Relaxed structures from a DFT study of In on Si's site at the 90° Shockley partial in Si (Fd-3m)

They can include metastable forms and reference structures, such as a clean host or a free molecule. Learned potentials proposed many of the starting structures, and made any amorphous part.

The defect in the dipole's cell (InSi575, charge -1), relaxed in r2SCAN:
576
Lattice="18.8433 -18.9121 -0.0004 21.0148 18.9121 -0.0003 0 0 15.3992" pbc="T T T"
Si 23.083 -12.99 0.045
Si 18.67 -12.2 0.041
Si 25.255 -12.158 0.036
Si 11.929 -9.847 0.035
Si 14.167 -9.046 0.001
Si 9.704 -5.782 0.048
Si 30.716 5.796 0.048
Si 21.786 9.853 -0.002
Si 28.493 9.866 0.033
Si 15.171 12.162 0.033
Si 21.752 12.214 0.04
Si 17.341 13.002 0.043
Si 23.966 13.004 0.05
Si 21.005 -16.149 0.105
Si 16.551 -15.348 0.094
Si 16.455 -12.987 0.05
Si 7.473 -6.649 0.053
Si 9.693 -3.368 0.069
Si 31.805 -2.923 0.106
Si 5.063 -2.744 0.111
Si 35.355 2.758 0.109
Si 8.647 2.898 0.129
Si 30.724 3.378 0.068
Si 4.338 3.57 0.103
Si 32.947 6.666 0.053
Si 17.24 15.355 0.1
Si 23.866 15.363 0.095
Si 19.415 16.164 0.103
Si 37.938 -0.391 0.195
Si 2.479 0.406 0.197
Si 4.736 -0.389 0.264
Si 35.677 0.399 0.26
Si 31.397 -0.641 0.467
Si 9.088 0.62 0.535
Si 29.172 -0.655 1.29
Si 11.358 0.628 1.423
Si 28.669 -2.901 1.748
Si 15.742 -0.396 1.689
Si 22.388 -0.38 1.733
Si 24.643 0.397 1.698
Si 26.377 -5.914 1.84
Si 26.444 -3.573 1.801
Si 13.148 -3.47 1.823
Si 19.899 -3.54 1.822
Si 15.449 -2.741 1.817
Si 22.132 -2.734 1.813
Si 18.003 0.394 1.751
Si 18.289 2.743 1.813
Si 24.992 2.744 1.831
Si 11.776 2.909 1.783
Si 20.526 3.549 1.826
Si 27.293 3.516 1.839
Si 13.992 3.593 1.801
Si 14.056 5.93 1.841
Si 15.294 -9.836 1.93
Si 21.948 -9.842 1.917
Si 28.521 -9.798 1.864
Si 17.525 -9.054 1.917
Si 24.145 -9.034 1.905
Si 30.739 -6.793 1.859
Si 17.559 -6.69 1.874
Si 24.17 -6.69 1.864
Si 19.791 -5.9 1.865
Si 13.085 -5.849 1.879
Si 20.634 5.909 1.865
Si 27.331 5.888 1.864
Si 16.262 6.7 1.864
Si 22.867 6.702 1.877
Si 9.687 6.798 1.859
Si 16.283 9.044 1.905
Si 22.899 9.066 1.918
Si 11.906 9.804 1.864
Si 18.478 9.854 1.916
Si 25.129 9.855 1.93
Si 17.692 -16.14 2.027
Si 19.889 -15.347 2.021
Si 13.089 -13.014 1.984
Si 19.785 -12.992 1.972
Si 15.316 -12.208 1.968
Si 21.983 -12.196 1.963
Si 10.815 -9.016 1.96
Si 10.827 -6.613 1.961
Si 32.92 -5.991 1.965
Si 6.316 -5.881 1.984
Si 32.863 -3.662 2.036
Si 6.242 -3.51 2.023
Si 34.985 -2.754 2.035
Si 8.463 -2.645 2.031
Si 31.947 2.658 2.03
Si 5.437 2.771 2.039
Si 34.17 3.521 2.019
Si 7.566 3.662 2.041
Si 7.508 5.993 1.968
Si 29.597 6.641 1.96
Si 29.61 9.043 1.958
Si 18.439 12.209 1.962
Si 25.103 12.225 1.969
Si 20.637 13.005 1.971
Si 20.53 15.362 2.02
Si 22.727 16.156 2.028
Si 1.407 -0.396 2.114
Si 39.014 0.412 2.111
Si 34.6 -0.407 2.212
Si 5.803 0.424 2.212
Si 8.083 -0.309 2.393
Si 32.306 0.309 2.379
Si 12.372 -0.303 3.418
In 28.057 0.344 3.382
Si 25.624 -0.452 3.611
Si 14.666 0.405 3.589
Si 29.643 -3.736 3.725
Si 23.181 -3.559 3.742
Si 16.555 -3.535 3.748
Si 25.388 -2.773 3.72
Si 18.815 -2.749 3.746
Si 12.024 -2.644 3.74
Si 19.081 -0.398 3.682
Si 21.336 0.407 3.684
Si 15 2.747 3.717
Si 21.614 2.759 3.747
Si 17.223 3.537 3.741
Si 10.773 3.757 3.734
Si 18.634 -9.845 3.848
Si 25.227 -9.822 3.836
Si 20.847 -9.056 3.837
Si 27.424 -9.046 3.79
Si 14.203 -6.656 3.809
Si 20.875 -6.702 3.795
Si 27.427 -6.726 3.771
Si 29.646 -6.043 3.769
Si 16.456 -5.896 3.795
Si 23.085 -5.905 3.784
Si 28.453 2.83 3.777
Si 23.877 3.548 3.751
Si 17.328 5.893 3.783
Si 23.976 5.912 3.796
Si 10.78 6.062 3.772
Si 13.001 6.736 3.77
Si 19.542 6.699 3.795
Si 26.229 6.685 3.81
Si 13.004 9.055 3.79
Si 19.572 9.058 3.836
Si 15.201 9.83 3.836
Si 21.787 9.853 3.847
Si 16.55 -15.348 3.944
Si 16.453 -12.988 3.9
Si 23.083 -12.99 3.895
Si 18.667 -12.203 3.891
Si 25.255 -12.156 3.886
Si 11.942 -9.823 3.885
Si 14.178 -9.032 3.851
Si 7.474 -6.65 3.903
Si 9.704 -5.782 3.899
Si 9.694 -3.367 3.919
Si 30.76 3.458 3.922
Si 30.748 5.847 3.899
Si 32.968 6.7 3.904
Si 26.254 9.064 3.851
Si 28.494 9.864 3.884
Si 15.169 12.163 3.886
Si 21.752 12.214 3.89
Si 17.34 13.004 3.893
Si 23.966 13.004 3.9
Si 23.867 15.363 3.944
Si 21.005 -16.149 3.954
Si 31.775 -2.891 3.97
Si 5.064 -2.744 3.961
Si 37.943 -0.389 4.041
Si 2.478 0.406 4.046
Si 35.354 2.761 3.956
Si 8.646 2.898 3.978
Si 4.338 3.57 3.953
Si 17.238 15.358 3.95
Si 19.415 16.164 3.953
Si 4.735 -0.389 4.113
Si 35.688 0.405 4.102
Si 31.329 -0.624 4.398
Si 9.088 0.62 4.384
Si 11.358 0.628 5.273
Si 29.132 -0.694 5.412
Si 15.742 -0.396 5.538
Si 26.433 -3.589 5.649
Si 22.388 -0.382 5.621
Si 18.003 0.394 5.601
Si 24.637 0.4 5.554
Si 11.776 2.909 5.633
Si 28.521 -9.798 5.712
Si 30.736 -6.789 5.707
Si 17.56 -6.689 5.726
Si 24.164 -6.697 5.715
Si 19.792 -5.9 5.716
Si 26.369 -5.926 5.693
Si 13.086 -5.849 5.73
Si 13.148 -3.47 5.674
Si 19.9 -3.541 5.677
Si 28.661 -2.938 5.662
Si 15.449 -2.741 5.667
Si 22.134 -2.736 5.665
Si 18.289 2.742 5.663
Si 24.986 2.749 5.665
Si 20.526 3.549 5.675
Si 27.279 3.537 5.688
Si 13.992 3.593 5.65
Si 14.056 5.93 5.69
Si 20.635 5.909 5.715
Si 16.262 6.7 5.713
Si 22.868 6.702 5.725
Si 9.687 6.798 5.708
Si 11.906 9.807 5.711
Si 13.095 -13.007 5.834
Si 19.784 -12.993 5.822
Si 15.32 -12.204 5.821
Si 21.982 -12.198 5.814
Si 15.296 -9.833 5.781
Si 21.946 -9.845 5.767
Si 17.527 -9.052 5.769
Si 10.816 -9.015 5.812
Si 24.142 -9.039 5.757
Si 10.827 -6.612 5.813
Si 32.916 -5.982 5.814
Si 6.316 -5.881 5.834
Si 27.33 5.901 5.753
Si 7.508 5.993 5.817
Si 29.598 6.645 5.813
Si 16.284 9.043 5.755
Si 29.61 9.046 5.813
Si 22.899 9.066 5.768
Si 18.479 9.854 5.765
Si 25.129 9.855 5.781
Si 18.44 12.209 5.81
Si 25.104 12.225 5.819
Si 20.637 13.006 5.821
Si 17.692 -16.14 5.877
Si 19.889 -15.348 5.871
Si 32.852 -3.649 5.884
Si 6.242 -3.509 5.872
Si 34.98 -2.75 5.884
Si 8.464 -2.645 5.88
Si 31.964 2.676 5.875
Si 5.437 2.771 5.888
Si 34.184 3.53 5.873
Si 7.566 3.662 5.89
Si 20.531 15.362 5.869
Si 22.728 16.156 5.877
Si 1.407 -0.396 5.964
Si 39.013 0.412 5.961
Si 34.631 -0.398 6.056
Si 5.803 0.424 6.061
Si 8.083 -0.309 6.242
Si 32.354 0.333 6.225
Si 12.372 -0.304 7.268
Si 28.058 0.308 7.284
Si 25.754 -0.392 7.437
Si 14.666 0.404 7.439
Si 19.067 -0.399 7.54
Si 21.315 0.409 7.544
Si 27.421 -9.055 7.642
Si 20.886 -6.688 7.646
Si 27.423 -6.737 7.622
Si 29.65 -6.087 7.638
Si 16.452 -5.901 7.646
Si 23.101 -5.885 7.635
Si 29.65 -3.793 7.601
Si 16.55 -3.538 7.6
Si 23.205 -3.528 7.593
Si 18.81 -2.751 7.598
Si 25.428 -2.738 7.567
Si 12.023 -2.644 7.59
Si 14.999 2.746 7.566
Si 28.4 2.659 7.586
Si 21.612 2.76 7.597
Si 17.222 3.536 7.591
Si 23.878 3.548 7.595
Si 10.773 3.757 7.583
Si 17.328 5.892 7.632
Si 23.973 5.914 7.647
Si 10.78 6.061 7.621
Si 13 6.736 7.619
Si 19.542 6.698 7.644
Si 13.003 9.056 7.638
Si 23.082 -12.992 7.745
Si 18.672 -12.199 7.742
Si 25.254 -12.16 7.737
Si 11.93 -9.844 7.735
Si 18.639 -9.839 7.698
Si 25.225 -9.828 7.686
Si 14.168 -9.045 7.702
Si 20.854 -9.047 7.688
Si 14.197 -6.665 7.66
Si 9.704 -5.781 7.75
Si 30.718 5.802 7.747
Si 26.22 6.706 7.673
Si 19.573 9.057 7.685
Si 26.249 9.079 7.71
Si 15.2 9.832 7.683
Si 21.787 9.853 7.697
Si 28.493 9.868 7.737
Si 15.169 12.166 7.731
Si 21.753 12.214 7.739
Si 17.341 13.003 7.74
Si 23.967 13.005 7.749
Si 21.005 -16.149 7.804
Si 16.556 -15.345 7.796
Si 16.457 -12.986 7.751
Si 7.473 -6.647 7.755
Si 9.694 -3.367 7.769
Si 31.763 -2.889 7.816
Si 5.065 -2.744 7.81
Si 35.361 2.762 7.809
Si 8.646 2.898 7.828
Si 30.729 3.385 7.766
Si 4.338 3.569 7.803
Si 32.949 6.669 7.753
Si 17.239 15.357 7.795
Si 23.868 15.364 7.794
Si 19.416 16.164 7.802
Si 37.949 -0.39 7.896
Si 2.48 0.406 7.895
Si 4.737 -0.389 7.962
Si 35.695 0.406 7.96
Si 31.323 -0.605 8.2
Si 9.087 0.62 8.233
Si 29.059 -0.611 9.135
Si 11.355 0.628 9.122
Si 15.736 -0.396 9.391
Si 24.678 0.403 9.389
Si 26.373 -5.923 9.542
Si 26.436 -3.583 9.501
Si 13.146 -3.472 9.524
Si 19.902 -3.54 9.526
Si 28.654 -2.902 9.484
Si 15.446 -2.742 9.518
Si 22.138 -2.734 9.514
Si 22.412 -0.384 9.452
Si 17.996 0.395 9.456
Si 18.287 2.743 9.513
Si 24.976 2.75 9.517
Si 11.775 2.908 9.482
Si 27.279 3.483 9.523
Si 13.992 3.591 9.498
Si 20.524 3.55 9.525
Si 14.056 5.928 9.537
Si 15.294 -9.837 9.631
Si 21.948 -9.842 9.618
Si 28.522 -9.802 9.564
Si 17.526 -9.053 9.618
Si 24.144 -9.036 9.607
Si 30.746 -6.81 9.568
Si 17.56 -6.69 9.575
Si 24.167 -6.692 9.565
Si 13.083 -5.853 9.58
Si 19.793 -5.899 9.566
Si 20.632 5.91 9.566
Si 27.337 5.867 9.58
Si 16.262 6.698 9.561
Si 22.865 6.702 9.576
Si 9.687 6.795 9.559
Si 16.285 9.041 9.6
Si 22.897 9.067 9.618
Si 11.91 9.791 9.569
Si 18.479 9.853 9.614
Si 25.125 9.863 9.636
Si 17.696 -16.139 9.728
Si 19.892 -15.346 9.722
Si 13.09 -13.016 9.683
Si 19.787 -12.991 9.673
Si 15.317 -12.208 9.67
Si 21.984 -12.196 9.664
Si 10.813 -9.022 9.661
Si 10.825 -6.617 9.662
Si 32.918 -5.984 9.661
Si 6.315 -5.879 9.685
Si 32.854 -3.65 9.726
Si 6.242 -3.508 9.723
Si 34.985 -2.759 9.731
Si 8.463 -2.645 9.731
Si 31.957 2.655 9.725
Si 5.436 2.77 9.739
Si 34.178 3.523 9.72
Si 7.566 3.661 9.741
Si 7.508 5.991 9.668
Si 29.596 6.632 9.661
Si 29.608 9.038 9.661
Si 18.442 12.208 9.658
Si 25.101 12.231 9.672
Si 20.638 13.005 9.669
Si 20.534 15.361 9.717
Si 22.729 16.157 9.725
Si 1.413 -0.395 9.814
Si 39.023 0.414 9.811
Si 34.619 -0.411 9.902
Si 5.803 0.424 9.912
Si 8.083 -0.309 10.093
Si 32.333 0.311 10.066
Si 12.366 -0.304 11.117
Si 28.042 0.311 11.11
Si 25.748 -0.393 11.296
Si 14.658 0.405 11.288
Si 29.651 -3.752 11.435
Si 16.551 -3.539 11.448
Si 23.206 -3.527 11.444
Si 18.813 -2.75 11.446
Si 25.43 -2.738 11.42
Si 12.021 -2.646 11.44
Si 19.08 -0.399 11.383
Si 21.339 0.408 11.384
Si 14.997 2.746 11.416
Si 28.395 2.655 11.444
Si 21.612 2.76 11.446
Si 17.221 3.538 11.441
Si 10.773 3.755 11.434
Si 18.639 -9.84 11.548
Si 25.228 -9.824 11.536
Si 27.425 -9.05 11.49
Si 20.854 -9.046 11.537
Si 14.197 -6.666 11.509
Si 20.887 -6.688 11.495
Si 27.428 -6.73 11.471
Si 29.648 -6.058 11.471
Si 16.452 -5.901 11.495
Si 23.102 -5.884 11.485
Si 23.875 3.547 11.451
Si 17.325 5.894 11.482
Si 23.972 5.911 11.496
Si 10.781 6.059 11.472
Si 13.004 6.725 11.47
Si 19.539 6.7 11.494
Si 26.226 6.681 11.51
Si 13.01 9.04 11.49
Si 19.571 9.059 11.535
Si 15.204 9.825 11.53
Si 21.785 9.854 11.548
Si 16.554 -15.347 11.644
Si 16.455 -12.987 11.6
Si 23.083 -12.99 11.595
Si 18.671 -12.2 11.591
Si 25.256 -12.157 11.586
Si 11.928 -9.848 11.584
Si 14.167 -9.047 11.551
Si 7.472 -6.651 11.604
Si 9.703 -5.785 11.599
Si 9.692 -3.369 11.619
Si 30.728 3.377 11.616
Si 30.716 5.795 11.598
Si 32.947 6.664 11.603
Si 26.252 9.063 11.551
Si 28.492 9.862 11.585
Si 15.175 12.158 11.575
Si 21.751 12.214 11.59
Si 17.345 12.999 11.589
Si 23.963 13.01 11.6
Si 17.246 15.352 11.642
Si 23.866 15.367 11.645
Si 19.42 16.163 11.649
Si 21.007 -16.149 11.655
Si 31.779 -2.893 11.669
Si 5.064 -2.743 11.661
Si 37.95 -0.391 11.738
Si 2.48 0.406 11.748
Si 35.358 2.759 11.657
Si 8.646 2.897 11.678
Si 4.339 3.57 11.654
Si 4.737 -0.388 11.814
Si 35.696 0.403 11.798
Si 31.334 -0.612 12.059
Si 9.087 0.62 12.084
Si 29.061 -0.614 12.949
Si 11.355 0.627 12.974
Si 15.735 -0.396 13.234
Si 28.66 -2.899 13.337
Si 22.414 -0.383 13.305
Si 17.994 0.395 13.295
Si 24.681 0.404 13.254
Si 11.776 2.908 13.333
Si 28.523 -9.801 13.413
Si 30.747 -6.808 13.398
Si 17.56 -6.69 13.425
Si 24.169 -6.69 13.415
Si 13.083 -5.853 13.429
Si 19.793 -5.899 13.415
Si 26.376 -5.921 13.392
Si 26.441 -3.581 13.354
Si 13.145 -3.473 13.372
Si 19.901 -3.539 13.375
Si 15.445 -2.742 13.366
Si 22.138 -2.733 13.365
Si 18.287 2.743 13.362
Si 24.977 2.752 13.372
Si 27.278 3.486 13.382
Si 13.992 3.59 13.351
Si 20.525 3.55 13.376
Si 14.056 5.927 13.392
Si 20.632 5.91 13.414
Si 27.336 5.868 13.431
Si 16.261 6.699 13.413
Si 22.865 6.701 13.426
Si 9.687 6.796 13.408
Si 11.911 9.792 13.407
Si 13.09 -13.016 13.533
Si 19.786 -12.991 13.522
Si 15.317 -12.208 13.519
Si 21.984 -12.196 13.513
Si 15.294 -9.837 13.48
Si 21.949 -9.841 13.467
Si 17.526 -9.053 13.468
Si 10.812 -9.023 13.51
Si 24.145 -9.034 13.456
Si 10.825 -6.618 13.511
Si 32.926 -6 13.503
Si 6.315 -5.88 13.533
Si 7.508 5.992 13.517
Si 29.595 6.631 13.511
Si 16.284 9.043 13.454
Si 29.608 9.037 13.51
Si 22.897 9.065 13.467
Si 18.478 9.854 13.466
Si 25.125 9.861 13.476
Si 18.44 12.208 13.511
Si 25.101 12.229 13.516
Si 20.637 13.006 13.521
Si 17.692 -16.14 13.577
Si 19.89 -15.347 13.571
Si 32.873 -3.672 13.569
Si 6.241 -3.509 13.572
Si 34.994 -2.763 13.576
Si 8.463 -2.646 13.581
Si 31.959 2.656 13.578
Si 5.437 2.771 13.589
Si 34.179 3.523 13.569
Si 7.566 3.661 13.591
Si 20.531 15.362 13.569
Si 22.727 16.158 13.578
Si 1.406 -0.395 13.665
Si 34.635 -0.413 13.741
Si 39.011 0.412 13.663
Si 5.804 0.424 13.763
Si 8.083 -0.309 13.944
Si 32.364 0.315 13.902
Si 28.063 0.308 14.934
Si 12.371 -0.304 14.968
Si 14.665 0.404 15.138
Si 19.066 -0.398 15.223
Si 25.76 -0.392 15.158
Si 21.313 0.41 15.222
Si 27.424 -9.05 15.339
Si 20.887 -6.688 15.345
Si 27.43 -6.73 15.321
Si 29.657 -6.076 15.309
Si 16.451 -5.901 15.344
Si 23.102 -5.883 15.335
Si 29.672 -3.778 15.272
Si 16.549 -3.539 15.297
Si 23.206 -3.526 15.293
Si 18.809 -2.751 15.293
Si 25.429 -2.736 15.269
Si 12.023 -2.645 15.29
Si 14.999 2.745 15.267
Si 28.397 2.651 15.3
Si 21.614 2.759 15.296
Si 17.222 3.537 15.291
Si 23.882 3.544 15.311
Si 10.773 3.757 15.284
Si 17.327 5.893 15.333
Si 23.974 5.911 15.346
Si 10.781 6.061 15.322
Si 13.001 6.735 15.321
Si 19.541 6.699 15.345
Si 13.004 9.054 15.34
Si 18.639 -9.84 15.397
Si 25.227 -9.825 15.385
Si 20.854 -9.046 15.387
Si 14.197 -6.666 15.358
Si 26.221 6.701 15.351
Si 19.572 9.058 15.386
Si 26.25 9.075 15.394
Si 15.201 9.83 15.384
